Relaxed structures from a DFT study of these cases:
- a 2-atom Sn cluster on bare GaN(10-10)
- a single Sn adatom on bare GaN(10-10)
- a 3-atom Sn cluster on bare GaN(10-10)
- a 4-atom Sn cluster on bare GaN(10-10)

They can include metastable forms and reference structures, such as a clean host or a free molecule. Learned potentials proposed many of the starting structures, and made any amorphous part.

A slab (Ga48N48Sn), relaxed in r2SCAN+rVV10 with the first 48 atoms held:
97
Lattice="10.8451 0 0 -4.9375 9.0948 0 0 0 27.6" pbc="T T F"
N 8.517 0.959 2
N 0.464 2.475 2
N 3.256 3.991 2
N 6.048 5.507 2
N -2.005 7.022 2
N 0.787 8.538 2
Ga 1.319 0.9 2.248
Ga 4.111 2.416 2.248
Ga 6.903 3.932 2.248
Ga -1.15 5.448 2.248
Ga 1.642 6.964 2.248
Ga 4.434 8.479 2.248
Ga 6.825 0.746 2.797
Ga -1.228 2.262 2.797
Ga 1.564 3.778 2.797
Ga 4.356 5.293 2.797
Ga -3.697 6.809 2.797
Ga -0.904 8.325 2.797
N 3.105 0.939 2.882
N 5.898 2.455 2.882
N -2.156 3.97 2.882
N 0.637 5.486 2.882
N 3.429 7.002 2.882
N -4.624 8.518 2.882
N 7.118 0.207 4.729
N -0.935 1.723 4.729
N 1.857 3.238 4.729
N 4.649 4.754 4.729
N -3.404 6.27 4.729
N -0.612 7.786 4.729
Ga -0.011 0.02 4.779
Ga 2.781 1.536 4.779
Ga 5.573 3.052 4.779
Ga -2.48 4.567 4.779
Ga 0.312 6.083 4.779
Ga 3.105 7.599 4.779
N 1.699 0.199 5.649
Ga 8.215 1.514 5.622
N 4.491 1.715 5.649
Ga 0.162 3.03 5.622
N 7.284 3.231 5.649
Ga 2.955 4.546 5.622
N -0.77 4.747 5.649
Ga 5.747 6.062 5.622
N 2.023 6.263 5.649
Ga -2.306 7.578 5.622
N 4.815 7.778 5.649
Ga 0.486 9.093 5.622
Ga 1.4 0.75 7.511
N 8.515 0.953 7.483
Ga 4.194 2.267 7.515
N 0.466 2.471 7.479
Ga 6.973 3.796 7.502
N 3.262 3.989 7.483
Ga -1.079 5.316 7.49
N 6.056 5.516 7.483
Ga 1.718 6.83 7.502
N -2.005 7.022 7.474
Ga 4.514 8.329 7.515
N 0.775 8.537 7.483
Ga 9.609 2.273 8.345
Ga 1.559 3.791 8.345
Ga 6.803 0.772 8.351
N 3.086 0.975 8.404
N 5.892 2.486 8.413
N -2.153 3.988 8.392
Ga 4.347 5.327 8.351
N 0.62 5.493 8.391
Ga -3.697 6.863 8.388
N 3.405 7.024 8.413
Ga -0.95 8.355 8.388
N -4.645 8.553 8.404
Ga 8.321 4.557 10.24
Ga 0.346 6.115 10.239
N -3.393 6.261 10.229
N -0.61 7.772 10.229
N 7.137 0.189 10.256
N -0.916 1.697 10.259
Ga 5.587 3.022 10.349
N 1.868 3.208 10.259
N 4.653 4.728 10.256
Ga 3.122 7.572 10.349
Ga 2.79 1.445 10.355
Ga -4.877 9.057 10.355
Ga 5.334 0.133 10.867
Ga 8.139 1.661 10.883
Ga 0.105 3.137 10.884
Ga 2.873 4.691 10.883
Ga 5.683 6.21 10.867
N 4.494 1.716 11.134
N -0.778 4.763 11.147
N 4.813 7.777 11.134
N 1.723 0.155 11.158
N 7.301 3.255 11.151
N 1.993 6.261 11.151
Ga -2.318 7.599 11.347
Sn -1.268 5.672 13.065

A slab (Ga48N48Sn), relaxed in PBEsol with the first 48 atoms held:
97
Lattice="10.8451 0 0 -4.9375 9.0948 0 0 0 27.6" pbc="T T F"
N 8.517 0.959 2
N 0.464 2.475 2
N 3.256 3.991 2
N 6.048 5.507 2
N -2.005 7.022 2
N 0.787 8.538 2
Ga 1.319 0.9 2.248
Ga 4.111 2.416 2.248
Ga 6.903 3.932 2.248
Ga -1.15 5.448 2.248
Ga 1.642 6.964 2.248
Ga 4.434 8.479 2.248
Ga 6.825 0.746 2.797
Ga -1.228 2.262 2.797
Ga 1.564 3.778 2.797
Ga 4.356 5.293 2.797
Ga -3.697 6.809 2.797
Ga -0.904 8.325 2.797
N 3.105 0.939 2.882
N 5.898 2.455 2.882
N -2.156 3.97 2.882
N 0.637 5.486 2.882
N 3.429 7.002 2.882
N -4.624 8.518 2.882
N 7.118 0.207 4.729
N -0.935 1.723 4.729
N 1.857 3.238 4.729
N 4.649 4.754 4.729
N -3.404 6.27 4.729
N -0.612 7.786 4.729
Ga -0.011 0.02 4.779
Ga 2.781 1.536 4.779
Ga 5.573 3.052 4.779
Ga -2.48 4.567 4.779
Ga 0.312 6.083 4.779
Ga 3.105 7.599 4.779
N 1.699 0.199 5.649
Ga 8.215 1.514 5.622
N 4.491 1.715 5.649
Ga 0.162 3.03 5.622
N 7.284 3.231 5.649
Ga 2.955 4.546 5.622
N -0.77 4.747 5.649
Ga 5.747 6.062 5.622
N 2.023 6.263 5.649
Ga -2.306 7.578 5.622
N 4.815 7.778 5.649
Ga 0.486 9.093 5.622
Ga 1.4 0.751 7.514
N 8.515 0.953 7.486
Ga 4.194 2.267 7.519
N 0.466 2.471 7.483
Ga 6.974 3.796 7.506
N 3.262 3.989 7.486
Ga -1.079 5.316 7.494
N 6.055 5.516 7.486
Ga 1.718 6.83 7.506
N -2.005 7.023 7.478
Ga 4.514 8.329 7.519
N 0.776 8.537 7.486
Ga 6.803 0.771 8.359
N 3.086 0.976 8.413
Ga 9.608 2.274 8.353
N 5.892 2.487 8.422
Ga 1.559 3.792 8.353
N -2.153 3.99 8.403
Ga 4.347 5.326 8.359
N 0.619 5.494 8.402
Ga -3.697 6.862 8.396
N 3.404 7.024 8.422
Ga -0.949 8.355 8.396
N -4.645 8.554 8.413
N -3.391 6.268 10.241
N -0.617 7.774 10.24
N 7.138 0.189 10.267
N -0.916 1.694 10.268
N 1.87 3.206 10.268
Ga 8.319 4.56 10.252
N 4.653 4.728 10.267
Ga 0.344 6.118 10.251
Ga 2.791 1.444 10.364
Ga 5.587 3.022 10.359
Ga 3.123 7.571 10.359
Ga -4.876 9.057 10.364
Ga 5.331 0.138 10.871
Ga 8.136 1.667 10.888
Ga 0.104 3.138 10.89
Ga 2.87 4.696 10.888
Ga 5.681 6.215 10.871
N 1.72 0.161 11.182
N 4.49 1.72 11.156
N 7.298 3.26 11.173
N -0.778 4.763 11.166
N 1.99 6.266 11.173
N 4.811 7.782 11.156
Ga -2.32 7.603 11.365
Sn -1.272 5.678 13.078

A slab (Ga48N48Sn), relaxed in rev-vdW-DF2 with the first 48 atoms held:
97
Lattice="10.8451 0 0 -4.9375 9.0948 0 0 0 27.6" pbc="T T F"
N 8.517 0.959 2
N 0.464 2.475 2
N 3.256 3.991 2
N 6.048 5.507 2
N -2.005 7.022 2
N 0.787 8.538 2
Ga 1.319 0.9 2.248
Ga 4.111 2.416 2.248
Ga 6.903 3.932 2.248
Ga -1.15 5.448 2.248
Ga 1.642 6.964 2.248
Ga 4.434 8.479 2.248
Ga 6.825 0.746 2.797
Ga -1.228 2.262 2.797
Ga 1.564 3.778 2.797
Ga 4.356 5.293 2.797
Ga -3.697 6.809 2.797
Ga -0.904 8.325 2.797
N 3.105 0.939 2.882
N 5.898 2.455 2.882
N -2.156 3.97 2.882
N 0.637 5.486 2.882
N 3.429 7.002 2.882
N -4.624 8.518 2.882
N 7.118 0.207 4.729
N -0.935 1.723 4.729
N 1.857 3.238 4.729
N 4.649 4.754 4.729
N -3.404 6.27 4.729
N -0.612 7.786 4.729
Ga -0.011 0.02 4.779
Ga 2.781 1.536 4.779
Ga 5.573 3.052 4.779
Ga -2.48 4.567 4.779
Ga 0.312 6.083 4.779
Ga 3.105 7.599 4.779
N 1.699 0.199 5.649
Ga 8.215 1.514 5.622
N 4.491 1.715 5.649
Ga 0.162 3.03 5.622
N 7.284 3.231 5.649
Ga 2.955 4.546 5.622
N -0.77 4.747 5.649
Ga 5.747 6.062 5.622
N 2.023 6.263 5.649
Ga -2.306 7.578 5.622
N 4.815 7.778 5.649
Ga 0.486 9.093 5.622
Ga 1.402 0.747 7.533
N 8.514 0.953 7.5
Ga 4.196 2.264 7.538
N 0.466 2.471 7.497
Ga 6.975 3.793 7.525
N 3.262 3.99 7.5
Ga -1.077 5.313 7.512
N 6.055 5.517 7.5
Ga 1.72 6.828 7.525
N -2.006 7.024 7.493
Ga 4.516 8.325 7.538
N 0.775 8.538 7.5
Ga 6.805 0.767 8.393
Ga 9.61 2.27 8.385
Ga 1.561 3.787 8.385
N -2.153 3.989 8.439
Ga 4.349 5.322 8.393
N 0.62 5.494 8.438
Ga -3.694 6.857 8.432
Ga -0.946 8.349 8.432
N 3.087 0.975 8.45
N 5.892 2.487 8.461
N 3.404 7.024 8.462
N 6.201 8.553 8.45
N 7.137 0.189 10.313
N -0.918 1.692 10.312
N 1.873 3.207 10.312
Ga 8.325 4.558 10.302
N 4.653 4.728 10.313
Ga 0.343 6.112 10.301
N -3.385 6.272 10.291
N -0.624 7.771 10.291
Ga 2.793 1.44 10.417
Ga 5.59 3.019 10.414
Ga 3.123 7.567 10.414
Ga -4.874 9.053 10.417
Ga 5.334 0.126 10.956
Ga 8.14 1.658 10.977
Ga 0.113 3.122 10.975
Ga 2.875 4.688 10.977
Ga 5.688 6.206 10.956
N 4.491 1.721 11.232
N 7.302 3.265 11.249
N -0.775 4.757 11.241
N 1.984 6.266 11.249
N 4.81 7.782 11.232
N 1.716 0.169 11.26
Ga -2.318 7.601 11.459
Sn -1.262 5.66 13.176

A slab (Ga48N48Sn2), relaxed in r2SCAN+rVV10 with the first 48 atoms held:
98
Lattice="10.8451 0 0 -4.9375 9.0948 0 0 0 27.6" pbc="T T F"
N 8.517 0.959 2
N 0.464 2.475 2
N 3.256 3.991 2
N 6.048 5.507 2
N -2.005 7.022 2
N 0.787 8.538 2
Ga 1.319 0.9 2.248
Ga 4.111 2.416 2.248
Ga 6.903 3.932 2.248
Ga -1.15 5.448 2.248
Ga 1.642 6.964 2.248
Ga 4.434 8.479 2.248
Ga 6.825 0.746 2.797
Ga -1.228 2.262 2.797
Ga 1.564 3.778 2.797
Ga 4.356 5.293 2.797
Ga -3.697 6.809 2.797
Ga -0.904 8.325 2.797
N 3.105 0.939 2.882
N 5.898 2.455 2.882
N -2.156 3.97 2.882
N 0.637 5.486 2.882
N 3.429 7.002 2.882
N -4.624 8.518 2.882
N 7.118 0.207 4.729
N -0.935 1.723 4.729
N 1.857 3.238 4.729
N 4.649 4.754 4.729
N -3.404 6.27 4.729
N -0.612 7.786 4.729
Ga -0.011 0.02 4.779
Ga 2.781 1.536 4.779
Ga 5.573 3.052 4.779
Ga -2.48 4.567 4.779
Ga 0.312 6.083 4.779
Ga 3.105 7.599 4.779
N 1.699 0.199 5.649
Ga 8.215 1.514 5.622
N 4.491 1.715 5.649
Ga 0.162 3.03 5.622
N 7.284 3.231 5.649
Ga 2.955 4.546 5.622
N -0.77 4.747 5.649
Ga 5.747 6.062 5.622
N 2.023 6.263 5.649
Ga -2.306 7.578 5.622
N 4.815 7.778 5.649
Ga 0.486 9.093 5.622
Ga 1.408 0.774 7.499
N 8.509 0.954 7.468
Ga 4.195 2.277 7.53
N 0.472 2.479 7.468
Ga 6.958 3.779 7.482
N 3.241 3.987 7.5
Ga -1.052 5.319 7.482
N 6.037 5.499 7.48
Ga 1.713 6.817 7.53
N -1.993 7.028 7.48
Ga 4.491 8.336 7.498
N 0.798 8.549 7.5
N -2.163 3.983 8.3
Ga -3.716 6.846 8.314
N -4.634 8.536 8.347
Ga 6.839 0.787 8.41
N 3.093 0.969 8.425
Ga -1.233 2.272 8.357
N 5.899 2.494 8.447
Ga 1.523 3.788 8.41
Ga 4.328 5.32 8.365
N 0.603 5.506 8.447
N 3.41 7.029 8.426
Ga -0.911 8.363 8.365
N -0.921 1.699 10.149
Ga -2.46 4.533 10.098
Ga -0.005 0.007 10.216
N -3.39 6.245 10.208
N 7.143 0.216 10.297
N 1.836 3.223 10.298
N 4.669 4.729 10.279
N -0.602 7.756 10.28
Ga 2.797 1.533 10.364
Ga 5.63 3.028 10.38
Ga 0.301 6.023 10.382
Ga 3.099 7.584 10.364
Ga 5.357 0.144 10.905
Ga 2.87 4.681 10.906
Ga 5.674 6.222 10.865
Ga -2.399 7.726 10.866
N 1.666 0.201 11.112
N 7.384 3.281 11.141
N -0.867 4.69 11.144
N 4.83 7.807 11.115
Ga 8.272 1.529 11.229
N 4.506 1.727 11.158
Ga 0.122 2.993 11.231
N 2.004 6.257 11.158
Sn 8.734 3.881 12.89
Sn -0.631 1.168 13.241

A slab (Ga48N48Sn2), relaxed in r2SCAN+rVV10 with the first 48 atoms held:
98
Lattice="10.8451 0 0 -4.9375 9.0948 0 0 0 27.6" pbc="T T F"
N 8.517 0.959 2
N 0.464 2.475 2
N 3.256 3.991 2
N 6.048 5.507 2
N -2.005 7.022 2
N 0.787 8.538 2
Ga 1.319 0.9 2.248
Ga 4.111 2.416 2.248
Ga 6.903 3.932 2.248
Ga -1.15 5.448 2.248
Ga 1.642 6.964 2.248
Ga 4.434 8.479 2.248
Ga 6.825 0.746 2.797
Ga -1.228 2.262 2.797
Ga 1.564 3.778 2.797
Ga 4.356 5.293 2.797
Ga -3.697 6.809 2.797
Ga -0.904 8.325 2.797
N 3.105 0.939 2.882
N 5.898 2.455 2.882
N -2.156 3.97 2.882
N 0.637 5.486 2.882
N 3.429 7.002 2.882
N -4.624 8.518 2.882
N 7.118 0.207 4.729
N -0.935 1.723 4.729
N 1.857 3.238 4.729
N 4.649 4.754 4.729
N -3.404 6.27 4.729
N -0.612 7.786 4.729
Ga -0.011 0.02 4.779
Ga 2.781 1.536 4.779
Ga 5.573 3.052 4.779
Ga -2.48 4.567 4.779
Ga 0.312 6.083 4.779
Ga 3.105 7.599 4.779
N 1.699 0.199 5.649
Ga 8.215 1.514 5.622
N 4.491 1.715 5.649
Ga 0.162 3.03 5.622
N 7.284 3.231 5.649
Ga 2.955 4.546 5.622
N -0.77 4.747 5.649
Ga 5.747 6.062 5.622
N 2.023 6.263 5.649
Ga -2.306 7.578 5.622
N 4.815 7.778 5.649
Ga 0.486 9.093 5.622
Ga 1.389 0.762 7.502
N 8.525 0.961 7.481
Ga 4.176 2.285 7.484
N 0.475 2.489 7.495
Ga 6.976 3.808 7.491
N 3.263 3.998 7.478
Ga -1.074 5.301 7.517
N 6.041 5.509 7.471
Ga 1.721 6.808 7.512
N -2.013 7.014 7.479
Ga 4.515 8.332 7.51
N 0.788 8.529 7.48
Ga 6.826 0.748 8.339
Ga -0.919 8.332 8.342
N 3.108 0.957 8.389
Ga -1.235 2.292 8.356
N 5.894 2.455 8.374
Ga 1.577 3.83 8.4
N 8.656 3.983 8.422
Ga 4.334 5.343 8.396
N 0.615 5.512 8.413
Ga 7.109 6.838 8.369
N 3.405 7.044 8.399
N -4.64 8.557 8.401
Ga 5.533 3.051 10.179
N 4.674 4.76 10.205
N -3.391 6.261 10.223
N 7.132 0.183 10.263
Ga 2.737 1.5 10.254
N 9.895 1.712 10.272
N 1.891 3.229 10.268
Ga -2.459 4.58 10.314
N -0.587 7.739 10.254
Ga 5.893 9.065 10.338
Ga 0.383 6.014 10.365
Ga 3.145 7.501 10.351
Ga 5.361 0.085 10.87
Ga 8.126 1.647 10.908
Ga 0.111 3.172 10.892
Ga -2.387 7.712 10.867
N 1.701 0.201 11.118
N 4.484 1.701 11.121
N -0.783 4.733 11.147
N 2.06 6.207 11.15
N 4.816 7.78 11.132
N 7.207 3.255 11.194
Ga 5.722 6.173 11.156
Ga 3.007 4.591 11.279
Sn 6.086 4.2 12.94
Sn 3.845 2.426 13.17

A slab (Ga48N48Sn2), relaxed in r2SCAN+rVV10 with the first 48 atoms held:
98
Lattice="10.8451 0 0 -4.9375 9.0948 0 0 0 27.6" pbc="T T F"
N 8.517 0.959 2
N 0.464 2.475 2
N 3.256 3.991 2
N 6.048 5.507 2
N -2.005 7.022 2
N 0.787 8.538 2
Ga 1.319 0.9 2.248
Ga 4.111 2.416 2.248
Ga 6.903 3.932 2.248
Ga -1.15 5.448 2.248
Ga 1.642 6.964 2.248
Ga 4.434 8.479 2.248
Ga 6.825 0.746 2.797
Ga -1.228 2.262 2.797
Ga 1.564 3.778 2.797
Ga 4.356 5.293 2.797
Ga -3.697 6.809 2.797
Ga -0.904 8.325 2.797
N 3.105 0.939 2.882
N 5.898 2.455 2.882
N -2.156 3.97 2.882
N 0.637 5.486 2.882
N 3.429 7.002 2.882
N -4.624 8.518 2.882
N 7.118 0.207 4.729
N -0.935 1.723 4.729
N 1.857 3.238 4.729
N 4.649 4.754 4.729
N -3.404 6.27 4.729
N -0.612 7.786 4.729
Ga -0.011 0.02 4.779
Ga 2.781 1.536 4.779
Ga 5.573 3.052 4.779
Ga -2.48 4.567 4.779
Ga 0.312 6.083 4.779
Ga 3.105 7.599 4.779
N 1.699 0.199 5.649
Ga 8.215 1.514 5.622
N 4.491 1.715 5.649
Ga 0.162 3.03 5.622
N 7.284 3.231 5.649
Ga 2.955 4.546 5.622
N -0.77 4.747 5.649
Ga 5.747 6.062 5.622
N 2.023 6.263 5.649
Ga -2.306 7.578 5.622
N 4.815 7.778 5.649
Ga 0.486 9.093 5.622
Ga 1.407 0.749 7.513
N 8.511 0.953 7.481
Ga 4.192 2.272 7.517
N 0.471 2.47 7.48
Ga 6.967 3.804 7.491
N 3.268 3.993 7.479
Ga -1.076 5.322 7.484
N 6.05 5.514 7.471
Ga 1.719 6.829 7.502
N -2.015 7.021 7.479
Ga 4.515 8.332 7.51
N 0.769 8.536 7.496
Ga 9.615 2.262 8.339
Ga 1.567 3.793 8.342
Ga 6.804 0.768 8.356
N 3.096 0.971 8.414
N 5.905 2.489 8.422
N -2.154 3.974 8.374
Ga 4.354 5.342 8.369
N 0.619 5.494 8.389
Ga 7.119 6.855 8.396
N 3.404 7.036 8.401
Ga -0.956 8.343 8.402
N -4.646 8.561 8.399
Ga -2.458 4.601 10.178
N 4.649 4.738 10.222
N 7.423 6.252 10.206
N 7.134 0.213 10.272
N -0.923 1.698 10.262
Ga 5.551 3.041 10.313
N 1.883 3.192 10.254
Ga 0.366 6.102 10.254
Ga 3.147 7.575 10.337
N -0.622 7.753 10.269
Ga 2.802 1.439 10.366
Ga -4.887 9.028 10.351
Ga 5.332 0.121 10.894
Ga 8.153 1.661 10.907
Ga 0.123 3.131 10.87
Ga 2.885 4.686 10.867
N -0.755 4.746 11.121
N 2.021 6.262 11.119
N 4.812 7.778 11.131
N 1.726 0.138 11.151
N 4.51 1.72 11.151
N 7.305 3.307 11.193
Ga 5.666 6.143 11.155
Ga -2.372 7.557 11.283
Sn 7.122 4.761 12.937
Sn -1.014 5.678 13.17

A slab (Ga48N48Sn2), relaxed in r2SCAN+rVV10 with the first 48 atoms held:
98
Lattice="10.8451 0 0 -4.9375 9.0948 0 0 0 27.6" pbc="T T F"
N 8.517 0.959 2
N 0.464 2.475 2
N 3.256 3.991 2
N 6.048 5.507 2
N -2.005 7.022 2
N 0.787 8.538 2
Ga 1.319 0.9 2.248
Ga 4.111 2.416 2.248
Ga 6.903 3.932 2.248
Ga -1.15 5.448 2.248
Ga 1.642 6.964 2.248
Ga 4.434 8.479 2.248
Ga 6.825 0.746 2.797
Ga -1.228 2.262 2.797
Ga 1.564 3.778 2.797
Ga 4.356 5.293 2.797
Ga -3.697 6.809 2.797
Ga -0.904 8.325 2.797
N 3.105 0.939 2.882
N 5.898 2.455 2.882
N -2.156 3.97 2.882
N 0.637 5.486 2.882
N 3.429 7.002 2.882
N -4.624 8.518 2.882
N 7.118 0.207 4.729
N -0.935 1.723 4.729
N 1.857 3.238 4.729
N 4.649 4.754 4.729
N -3.404 6.27 4.729
N -0.612 7.786 4.729
Ga -0.011 0.02 4.779
Ga 2.781 1.536 4.779
Ga 5.573 3.052 4.779
Ga -2.48 4.567 4.779
Ga 0.312 6.083 4.779
Ga 3.105 7.599 4.779
N 1.699 0.199 5.649
Ga 8.215 1.514 5.622
N 4.491 1.715 5.649
Ga 0.162 3.03 5.622
N 7.284 3.231 5.649
Ga 2.955 4.546 5.622
N -0.77 4.747 5.649
Ga 5.747 6.062 5.622
N 2.023 6.263 5.649
Ga -2.306 7.578 5.622
N 4.815 7.778 5.649
Ga 0.486 9.093 5.622
Ga 1.399 0.755 7.512
N 8.521 0.96 7.482
Ga 4.181 2.284 7.506
N 0.473 2.474 7.479
Ga 6.968 3.794 7.485
N 3.256 4 7.493
Ga -1.073 5.317 7.487
N 6.045 5.505 7.476
Ga 1.728 6.817 7.508
N -2.015 7.023 7.482
Ga 4.51 8.334 7.51
N 0.788 8.534 7.485
Ga -0.93 8.359 8.349
Ga 6.818 0.766 8.35
N 3.096 0.972 8.408
Ga -1.215 2.275 8.365
N 5.896 2.478 8.402
Ga 1.545 3.794 8.381
N 8.681 3.974 8.358
Ga 4.352 5.341 8.393
N 0.616 5.504 8.394
Ga 7.102 6.847 8.373
N 3.409 7.036 8.411
N 6.199 8.555 8.4
Ga -2.466 4.581 10.167
N 7.442 6.251 10.217
N -0.593 7.761 10.25
N 7.143 0.186 10.266
Ga 2.797 1.507 10.346
N -0.916 1.698 10.254
Ga 5.539 3.036 10.277
N 1.855 3.211 10.271
N 4.663 4.747 10.253
Ga 0.357 6.067 10.277
Ga 5.903 9.038 10.349
Ga 3.164 7.546 10.358
Ga 5.349 0.139 10.882
Ga 8.169 1.633 10.888
Ga 2.887 4.679 10.89
Ga -2.392 7.704 10.879
N -0.787 4.736 11.036
N 1.702 0.193 11.12
N 4.506 1.723 11.139
Ga 0.145 3.053 11.133
N 7.289 3.264 11.119
N 2.013 6.255 11.136
N 4.835 7.74 11.154
Ga 5.727 6.109 11.261
Sn 7.004 4.348 13.055
Sn -0.879 4.528 13.248

A slab (Ga48N48Sn2), relaxed in PBEsol with the first 48 atoms held:
98
Lattice="10.8451 0 0 -4.9375 9.0948 0 0 0 27.6" pbc="T T F"
N 8.517 0.959 2
N 0.464 2.475 2
N 3.256 3.991 2
N 6.048 5.507 2
N -2.005 7.022 2
N 0.787 8.538 2
Ga 1.319 0.9 2.248
Ga 4.111 2.416 2.248
Ga 6.903 3.932 2.248
Ga -1.15 5.448 2.248
Ga 1.642 6.964 2.248
Ga 4.434 8.479 2.248
Ga 6.825 0.746 2.797
Ga -1.228 2.262 2.797
Ga 1.564 3.778 2.797
Ga 4.356 5.293 2.797
Ga -3.697 6.809 2.797
Ga -0.904 8.325 2.797
N 3.105 0.939 2.882
N 5.898 2.455 2.882
N -2.156 3.97 2.882
N 0.637 5.486 2.882
N 3.429 7.002 2.882
N -4.624 8.518 2.882
N 7.118 0.207 4.729
N -0.935 1.723 4.729
N 1.857 3.238 4.729
N 4.649 4.754 4.729
N -3.404 6.27 4.729
N -0.612 7.786 4.729
Ga -0.011 0.02 4.779
Ga 2.781 1.536 4.779
Ga 5.573 3.052 4.779
Ga -2.48 4.567 4.779
Ga 0.312 6.083 4.779
Ga 3.105 7.599 4.779
N 1.699 0.199 5.649
Ga 8.215 1.514 5.622
N 4.491 1.715 5.649
Ga 0.162 3.03 5.622
N 7.284 3.231 5.649
Ga 2.955 4.546 5.622
N -0.77 4.747 5.649
Ga 5.747 6.062 5.622
N 2.023 6.263 5.649
Ga -2.306 7.578 5.622
N 4.815 7.778 5.649
Ga 0.486 9.093 5.622
Ga 1.407 0.748 7.517
N 8.511 0.953 7.484
Ga 4.193 2.271 7.521
N 0.471 2.469 7.483
Ga 6.967 3.803 7.496
N 3.268 3.993 7.482
Ga -1.075 5.322 7.489
N 6.049 5.514 7.474
Ga 1.72 6.829 7.507
N -2.015 7.021 7.482
Ga 4.515 8.331 7.514
N 0.768 8.536 7.499
Ga 9.615 2.262 8.347
Ga 6.804 0.768 8.364
N 3.096 0.971 8.424
N 5.904 2.49 8.433
Ga 1.567 3.793 8.351
N -2.155 3.974 8.384
Ga 4.354 5.341 8.377
N 0.62 5.494 8.4
Ga 7.119 6.854 8.404
N 3.404 7.037 8.412
Ga -0.956 8.341 8.411
N -4.646 8.56 8.408
Ga -2.458 4.601 10.194
N 4.65 4.739 10.234
N 7.421 6.253 10.217
N 7.135 0.212 10.283
N -0.919 1.693 10.272
Ga 5.552 3.041 10.328
N 1.887 3.189 10.264
Ga 0.367 6.103 10.267
Ga 3.148 7.575 10.349
N -0.625 7.753 10.282
Ga 2.804 1.436 10.379
Ga -4.883 9.025 10.362
Ga 5.328 0.127 10.9
Ga 8.154 1.664 10.915
Ga 0.124 3.131 10.877
Ga 2.882 4.692 10.871
N -0.754 4.746 11.141
N 2.018 6.267 11.146
N 1.726 0.141 11.176
N 4.509 1.727 11.178
N 7.304 3.308 11.214
Ga 5.664 6.146 11.168
N 4.809 7.785 11.158
Ga -2.374 7.553 11.305
Sn 7.129 4.785 12.943
Sn -1.009 5.696 13.182

A slab (Ga48N48Sn2), relaxed in rev-vdW-DF2 with the first 48 atoms held:
98
Lattice="10.8451 0 0 -4.9375 9.0948 0 0 0 27.6" pbc="T T F"
N 8.517 0.959 2
N 0.464 2.475 2
N 3.256 3.991 2
N 6.048 5.507 2
N -2.005 7.022 2
N 0.787 8.538 2
Ga 1.319 0.9 2.248
Ga 4.111 2.416 2.248
Ga 6.903 3.932 2.248
Ga -1.15 5.448 2.248
Ga 1.642 6.964 2.248
Ga 4.434 8.479 2.248
Ga 6.825 0.746 2.797
Ga -1.228 2.262 2.797
Ga 1.564 3.778 2.797
Ga 4.356 5.293 2.797
Ga -3.697 6.809 2.797
Ga -0.904 8.325 2.797
N 3.105 0.939 2.882
N 5.898 2.455 2.882
N -2.156 3.97 2.882
N 0.637 5.486 2.882
N 3.429 7.002 2.882
N -4.624 8.518 2.882
N 7.118 0.207 4.729
N -0.935 1.723 4.729
N 1.857 3.238 4.729
N 4.649 4.754 4.729
N -3.404 6.27 4.729
N -0.612 7.786 4.729
Ga -0.011 0.02 4.779
Ga 2.781 1.536 4.779
Ga 5.573 3.052 4.779
Ga -2.48 4.567 4.779
Ga 0.312 6.083 4.779
Ga 3.105 7.599 4.779
N 1.699 0.199 5.649
Ga 8.215 1.514 5.622
N 4.491 1.715 5.649
Ga 0.162 3.03 5.622
N 7.284 3.231 5.649
Ga 2.955 4.546 5.622
N -0.77 4.747 5.649
Ga 5.747 6.062 5.622
N 2.023 6.263 5.649
Ga -2.306 7.578 5.622
N 4.815 7.778 5.649
Ga 0.486 9.093 5.622
Ga 1.409 0.744 7.535
N 8.51 0.953 7.498
Ga 4.195 2.268 7.54
N 0.47 2.47 7.497
Ga 6.969 3.8 7.515
N 3.269 3.994 7.497
Ga -1.074 5.318 7.507
N 6.05 5.515 7.49
Ga 1.722 6.826 7.524
N -2.015 7.021 7.497
Ga 4.517 8.327 7.532
N 0.769 8.536 7.513
Ga 6.806 0.764 8.397
Ga 9.616 2.259 8.38
Ga 1.569 3.789 8.382
N -2.156 3.976 8.424
Ga 4.357 5.335 8.412
N 0.62 5.494 8.434
Ga 7.123 6.848 8.441
N 3.404 7.036 8.45
Ga -0.952 8.337 8.443
N -4.646 8.559 8.446
N 3.096 0.971 8.461
N 5.904 2.49 8.47
Ga -2.457 4.596 10.249
N 7.133 0.21 10.327
N 9.924 1.692 10.314
N 1.888 3.19 10.306
N 4.653 4.741 10.283
Ga 0.366 6.095 10.313
N 7.422 6.256 10.27
N -0.629 7.75 10.329
Ga 2.805 1.435 10.429
Ga 5.557 3.037 10.379
Ga 3.148 7.571 10.402
Ga -4.885 9.024 10.413
Ga 5.332 0.115 10.985
Ga 8.16 1.649 11.004
Ga 0.132 3.116 10.962
Ga 2.888 4.683 10.958
N 4.509 1.726 11.249
N -0.751 4.742 11.214
Ga 5.668 6.142 11.25
N 2.013 6.267 11.22
N 4.805 7.79 11.233
N 1.718 0.153 11.255
N 7.307 3.306 11.289
Ga -2.375 7.555 11.381
Sn 7.12 4.764 13.065
Sn -0.974 5.683 13.281
